Relaxed structures: GdSnO

One point defect at a time was put into GdSnO: O vacancy; Gd vacancy. The perfect cell has 24 atoms. Its lattice was held, and the atoms relaxed.

A neutral O vacancy in GdSnO (P4/nmm), 24-atom cell, spin-polarized, relaxed in PBEsol:
{"group": "I-4m2", "cell": {"a": 7.868, "c": 15.695}, "sites": [["Gd", "8i", 0, 0.2504, 0.4295], ["Gd", "8i", 0, 0.2606, 0.925], ["O", "2b", 0, 0, 0.5], ["O", "4f", 0, 0.5, 0.0013], ["O", "8g", 0.2437, 0.2437, 0], ["Sn", "8i", 0, 0.2444, 0.2121], ["Sn", "8i", 0, 0.2533, 0.7095]]}

A neutral Gd vacancy in GdSnO (P4/nmm), 24-atom cell, spin-polarized, relaxed in PBEsol:
{"group": "I4mm", "cell": {"a": 7.868, "c": 15.695}, "sites": [["Gd", "2a", 0, 0, 0.5729], ["Gd", "4b", 0, 0.5, 0.0668], ["Gd", "8c", 0.2466, 0.2466, 0.9354], ["O", "8d", 0, 0.2444, 0.5042], ["O", "8d", 0, 0.2711, 0.9911], ["Sn", "2a", 0, 0, 0.281], ["Sn", "2a", 0, 0, 0.7929], ["Sn", "4b", 0, 0.5, 0.2872], ["Sn", "8c", 0.2484, 0.2484, 0.7131]]}
